Relaxed point defects in CuInSiS4 (I-4)

Each is one defect in a periodic cell, named by the atoms that it adds and removes. Nearby atoms may have rearranged, and its site needn't be the most stable one. Unless it was free, the lattice is the bulk crystal's, which may come from another functional.

One S vacancy (Cu8In8S31Si8, charge +2), relaxed in r2SCAN:
55
Lattice="-11.1936 0 0 0 -11.1936 0 -5.5968 -5.5968 9.7405" pbc="T T T"
In -2.841 -8.451 0.001
In -2.815 -2.83 0.034
Cu -5.524 -0.109 0.038
Cu -11.136 -5.541 0.05
In -8.366 -2.805 0.08
S -4.424 -9.783 1.343
S -6.886 -7.002 1.309
S -1.24 -7.033 1.306
S -4.407 -4.19 1.344
S -9.94 -4.182 1.433
S -1.243 -1.456 1.409
S -6.804 -1.419 1.393
Si -5.654 -8.396 2.391
Si -11.175 -2.807 2.492
Si -5.591 -2.813 2.459
Si -11.811 -8.036 3.014
S -12.59 -9.919 3.4
S -7.069 -9.587 3.457
S -4.259 -7.195 3.478
S -6.974 -4.03 3.531
S -9.786 -12.768 3.564
S -4.228 -12.783 3.558
S -12.552 -3.999 3.599
S -10.005 -7.265 3.684
Cu -13.763 -8.391 4.645
In -5.644 -11.146 4.789
Cu -8.317 -13.967 4.883
Cu -2.817 -13.994 4.903
Cu -8.391 -8.419 4.912
In -5.592 -5.6 4.852
In -11.087 -11.261 5.008
In -11.146 -5.444 5.037
S -4.003 -9.699 6.042
S -7.127 -12.531 6.229
S -12.767 -6.979 6.154
S -7.17 -6.966 6.201
S -4.024 -4.239 6.234
S -12.861 -12.531 6.289
S -9.589 -9.802 6.295
S -9.512 -4.144 6.295
Si -8.342 -11.192 7.348
Si -14.095 -11.027 7.257
Si -14.032 -5.654 7.271
Si -8.337 -5.593 7.337
S -12.552 -15.77 8.378
S -6.958 -15.572 8.437
S -9.747 -12.4 8.415
S -15.389 -12.321 8.363
S -12.641 -9.924 8.366
S -15.34 -6.909 8.382
S -9.724 -6.831 8.385
S -6.983 -9.977 8.455
In -13.308 -13.55 8.94
Cu -5.875 -6.055 9.439
Cu -11.241 -11.196 9.703

One S vacancy (Cu8In8S31Si8, charge -2), relaxed in r2SCAN:
55
Lattice="-11.1936 0 0 0 -11.1936 0 -5.5968 -5.5968 9.7405" pbc="T T T"
Cu -0.012 -5.688 0.018
In -2.793 -8.32 0.053
Cu -5.595 -5.624 0.068
In -8.641 -9.183 0.533
S -4.407 -9.736 1.308
S -6.834 -7.049 1.324
S -10.008 -4.114 1.308
S -4.368 -4.113 1.338
S -6.765 -1.367 1.287
S -1.223 -1.378 1.345
S -1.299 -6.961 1.431
Si -11.172 -8.565 2.257
Si -5.618 -8.33 2.396
Si -11.168 -2.745 2.441
Si -5.571 -2.723 2.423
S -9.834 -12.677 3.528
S -12.668 -9.637 3.541
S -9.894 -7.234 3.499
S -6.955 -3.942 3.497
S -4.218 -12.717 3.552
S -6.949 -9.581 3.555
S -4.208 -7.226 3.573
S -12.53 -3.937 3.556
Cu -8.383 -13.916 4.829
Cu -8.414 -8.341 4.834
In -11.159 -5.622 4.832
In -5.567 -5.575 4.794
Cu -13.986 -13.937 4.884
In -11.3 -11.126 4.895
In -5.571 -11.122 4.93
Cu -2.849 -8.484 4.907
S -12.771 -7.007 6.125
S -7.181 -12.529 6.215
S -9.601 -9.806 6.197
S -7.161 -6.92 6.177
S -9.557 -4.194 6.157
S -3.985 -4.24 6.158
S -12.788 -12.553 6.266
S -4.012 -9.833 6.345
Si -13.838 -5.541 7.231
Si -8.411 -11.173 7.312
Si -8.353 -5.537 7.275
Si -14.055 -11.285 7.454
S -12.464 -15.489 8.128
S -6.994 -15.513 8.401
S -9.781 -12.384 8.397
S -12.617 -10.007 8.441
S -7.021 -9.991 8.425
S -9.718 -6.751 8.378
S -15.223 -6.729 8.406
S -15.295 -12.514 8.57
Cu -5.752 -5.849 9.488
Cu -11.233 -16.695 9.621
In -13.948 -8.393 9.739
In -8.381 -8.367 9.709

One S vacancy (Cu8In8S31Si8, charge +1, atomic moments summing to 0.6 μB), relaxed in r2SCAN:
55
Lattice="-11.1936 0 0 0 -11.1936 0 -5.5968 -5.5968 9.7405" pbc="T T T"
In -2.807 -8.423 0.017
In -2.813 -2.855 0.028
Cu -5.527 -0.109 0.044
In -8.369 -2.814 0.079
S -1.186 -7.044 1.209
S -4.443 -9.749 1.321
S -4.422 -4.207 1.337
S -6.914 -6.986 1.375
S -9.947 -4.198 1.407
S -1.252 -1.493 1.417
S -6.798 -1.434 1.395
Si -5.658 -8.385 2.412
Si -11.172 -2.84 2.498
Si -5.592 -2.828 2.468
Si -11.95 -7.851 3.137
S -12.54 -9.9 3.308
S -7.053 -9.598 3.478
S -4.262 -7.196 3.502
S -9.786 -12.794 3.556
S -4.228 -12.803 3.565
S -9.956 -7.244 3.614
S -12.529 -4.03 3.626
S -6.97 -4.032 3.558
Cu -13.755 -8.35 4.655
In -5.63 -11.153 4.805
Cu -13.994 -14.002 4.907
Cu -8.344 -13.984 4.903
In -11.128 -11.201 4.892
Cu -8.413 -8.4 4.888
In -5.584 -5.608 4.88
In -11.12 -5.541 5.03
S -3.991 -9.703 6.035
S -7.142 -12.536 6.224
S -7.179 -6.972 6.206
S -4.009 -4.241 6.249
S -12.831 -12.516 6.254
S -9.612 -9.809 6.251
S -12.758 -6.993 6.26
S -9.535 -4.167 6.309
Si -14.084 -11.04 7.231
Si -8.375 -11.187 7.316
Si -14.014 -5.642 7.313
Si -8.342 -5.6 7.346
S -15.361 -12.328 8.346
S -12.56 -15.742 8.418
S -6.963 -15.59 8.445
S -9.757 -12.412 8.398
S -7.002 -9.969 8.404
S -12.642 -9.935 8.367
S -15.34 -6.892 8.416
S -9.726 -6.84 8.402
In -13.239 -13.485 8.946
Cu -5.883 -6.057 9.469
Cu -11.266 -11.241 9.703
Cu -16.735 -11.132 9.734

One S vacancy (Cu16In16S63Si16), relaxed in r2SCAN:
111
Lattice="0 -11.1936 -9.7405 -11.1936 0 -9.7405 11.1936 0 -9.7405" pbc="T T T"
S -1.109 -9.561 -25.901
Cu -2.636 -8.438 -24.5
In 0.036 -11.176 -24.391
S -3.921 -9.803 -23.117
S 1.591 -9.807 -23.018
S -1.562 -6.975 -23.038
Si -2.773 -11.168 -21.948
Si 2.798 -11.182 -21.919
Si 8.374 -11.189 -21.925
Si -2.801 -5.623 -21.932
S -1.415 -9.968 -20.826
S 4.171 -9.981 -20.813
S -4.171 -6.822 -20.821
S 1.44 -6.81 -20.812
S -1.436 -4.402 -20.828
S -7.29 -9.924 -20.546
Cu 5.598 -11.187 -19.472
Cu -5.636 -11.137 -19.496
In -2.808 -8.408 -19.475
In 2.805 -8.397 -19.467
Cu -5.631 -5.645 -19.464
Cu -0.01 -5.613 -19.492
In 2.825 -2.827 -19.463
In -8.845 -8.503 -19.048
S -6.871 -7.088 -18.176
S 1.199 -4.182 -18.156
S -4.389 -9.772 -18.129
S 1.207 -9.767 -18.141
S 6.832 -9.769 -18.137
S -1.223 -7.028 -18.14
S 4.403 -7.029 -18.137
S -4.425 -4.199 -18.123
S -1.291 -1.47 -18.1
Si -5.637 -8.395 -17.073
Si -0.007 -8.395 -17.047
Si 5.614 -8.401 -17.044
Si 0.005 -2.822 -17.043
Si 5.608 -2.817 -17.041
S -6.999 -9.63 -15.969
S 4.228 -9.608 -15.958
S -4.259 -7.2 -15.958
S 1.375 -7.188 -15.959
S 6.997 -7.198 -15.958
S 1.395 -1.596 -15.979
S -1.381 -9.599 -15.947
S -9.715 -7.063 -15.926
S -6.993 -3.987 -15.919
S -1.355 -4.024 -15.933
S 4.24 -4.025 -15.939
S -4.244 -1.594 -15.943
In -0.006 -11.185 -14.614
In 5.6 -11.178 -14.608
Cu -8.375 -8.383 -14.619
Cu -2.817 -8.385 -14.611
Cu 2.791 -8.407 -14.618
In -11.178 -5.565 -14.593
In -5.605 -5.597 -14.624
In 0.017 -5.615 -14.593
In 5.594 -5.637 -14.599
Cu -2.8 -2.802 -14.627
Cu 2.798 -2.812 -14.6
Cu -8.371 -2.749 -14.552
S -4.032 -9.816 -13.272
S 1.549 -9.803 -13.256
S -7.16 -6.971 -13.251
S -1.598 -6.965 -13.271
S 4.021 -7.012 -13.254
S 1.614 -4.271 -13.259
S -4.019 -4.227 -13.279
S 7.185 -4.248 -13.284
S 4.007 -1.366 -13.269
S -1.571 -1.343 -13.321
S -9.586 -4.212 -13.238
S -7.182 -1.284 -13.2
Si -8.377 -5.6 -12.163
Si -2.795 -5.581 -12.178
Si 2.748 -11.137 -12.107
Si 2.802 -5.66 -12.133
S -1.419 -9.983 -11.09
S -4.138 -6.812 -11.062
S -6.997 -4.397 -11.068
S 4.177 -4.409 -11.081
S -1.435 -4.328 -11.114
S -9.772 -1.299 -11.105
S 1.425 -1.208 -11.096
S 7.013 -1.211 -11.079
S -4.182 -1.142 -11.104
S 1.411 -6.836 -11.047
Cu 10.882 -0.449 -10.062
Cu 0.005 -5.538 -9.795
In 8.338 -2.852 -9.754
In -2.816 -2.755 -9.765
In 2.808 -2.799 -9.771
Cu 0.006 -0.004 -9.753
In -2.757 -8.373 -9.698
Cu -5.568 -5.607 -9.735
S -1.155 -6.959 -8.418
S -4.359 -4.164 -8.408
S 1.214 -4.141 -8.417
S -6.79 -1.447 -8.403
S -1.215 -1.412 -8.399
S 4.376 -1.428 -8.407
Si 0.275 -8.262 -7.482
Si 0.009 -2.779 -7.31
Si 5.572 -2.799 -7.296
S -1.356 -3.998 -6.208
S -4.226 -1.588 -6.209
S 1.376 -1.579 -6.188
Cu -2.802 -2.806 -4.885
In -5.608 -0.005 -4.883
S -1.608 -1.364 -3.539

One S vacancy (Cu16In16S63Si16, charge -1, atomic moments summing to 0.6 μB), relaxed in r2SCAN:
111
Lattice="0 -11.1936 -9.7405 -11.1936 0 -9.7405 11.1936 0 -9.7405" pbc="T T T"
S -1.33 -9.579 -25.71
In -0.027 -11.166 -24.367
Cu -2.769 -8.408 -24.363
S -3.993 -9.831 -23.017
S 1.591 -9.829 -23.014
S -1.586 -6.965 -23.003
Si -8.313 -11.161 -21.913
Si -2.801 -5.599 -21.913
S -1.425 -9.988 -20.821
S 4.169 -9.984 -20.818
S -7.031 -9.938 -20.813
S -4.174 -6.799 -20.81
S 1.436 -6.807 -20.811
S -1.433 -4.376 -20.815
Cu -5.603 -11.169 -19.51
In -2.823 -8.412 -19.484
In 2.804 -8.397 -19.476
Cu -5.643 -5.642 -19.46
Cu -0.005 -5.599 -19.486
In -8.822 -8.768 -19.121
S 6.818 -9.76 -18.151
S -6.87 -7.11 -18.205
S -1.218 -7.035 -18.151
S 1.211 -4.16 -18.157
S -4.386 -9.774 -18.128
S 1.207 -9.765 -18.142
S 4.396 -7.028 -18.136
S -4.411 -4.19 -18.147
S -1.241 -1.426 -18.121
Si -11.044 -8.46 -17.165
Si -5.642 -8.374 -17.093
Si -0.006 -8.395 -17.045
Si 5.61 -8.399 -17.041
Si 0.018 -2.793 -17.044
S -6.995 -9.616 -15.968
S 4.238 -9.614 -15.954
S -4.236 -7.208 -15.962
S 1.368 -7.183 -15.955
S -6.981 -4.019 -15.956
S -4.23 -1.597 -15.963
S 1.378 -1.552 -15.971
S -1.361 -9.614 -15.936
S -9.8 -7.161 -15.945
S 6.967 -7.185 -15.932
S -1.343 -4.006 -15.94
S 4.229 -3.993 -15.943
In -5.608 -11.175 -14.633
Cu -8.401 -8.39 -14.627
Cu -2.805 -8.394 -14.616
Cu 2.8 -8.4 -14.627
In -11.175 -5.619 -14.622
In -5.598 -5.618 -14.646
In 0.025 -5.596 -14.576
In 5.567 -5.607 -14.59
Cu -8.396 -2.814 -14.6
Cu -2.801 -2.804 -14.625
Cu 2.787 -2.78 -14.611
In -5.587 -0.005 -14.603
S -4.014 -9.817 -13.269
S 1.607 -9.833 -13.272
S -7.18 -6.968 -13.27
S -1.592 -6.968 -13.281
S 4.004 -6.986 -13.267
S -4.022 -4.237 -13.287
S 1.61 -4.23 -13.269
S 7.183 -4.229 -13.274
S -7.166 -1.387 -13.291
S -1.58 -1.381 -13.274
S 4.02 -1.363 -13.273
S -9.608 -4.226 -13.244
Si -2.796 -11.182 -12.182
Si -8.384 -5.596 -12.171
Si -2.802 -5.598 -12.185
Si -2.793 -0.011 -12.176
Si 2.796 -0.002 -12.178
Si 2.766 -5.652 -12.132
S -1.407 -9.97 -11.088
S -4.147 -6.832 -11.078
S 1.44 -6.845 -11.053
S -6.994 -4.405 -11.07
S -1.433 -4.388 -11.093
S 4.165 -4.405 -11.089
S -9.689 -1.24 -11.103
S -4.169 -1.212 -11.08
S 1.433 -1.215 -11.075
S 7.033 -1.197 -11.074
Cu 10.983 -0.361 -10.037
Cu -0.006 -5.632 -9.773
In -2.793 -2.801 -9.756
In 2.8 -2.832 -9.754
In -2.746 -8.358 -9.687
Cu -5.562 -5.617 -9.738
In -8.353 -2.812 -9.732
In 8.364 -2.817 -9.733
Cu 0 -0.009 -9.742
Cu 5.595 0 -9.737
S -1.192 -7.002 -8.356
S -4.372 -4.168 -8.395
S 1.189 -4.172 -8.422
S -6.781 -1.425 -8.408
S -1.217 -1.43 -8.397
S 4.377 -1.437 -8.409
Si -5.584 -2.796 -7.301
Si 0.001 -2.804 -7.309
Si 5.583 -2.808 -7.309
S -1.361 -4.007 -6.195
S -4.218 -1.581 -6.204
S 1.384 -1.602 -6.215
Cu -2.794 -2.798 -4.875
In 0.039 -0.002 -4.87
S -1.586 -1.359 -3.538
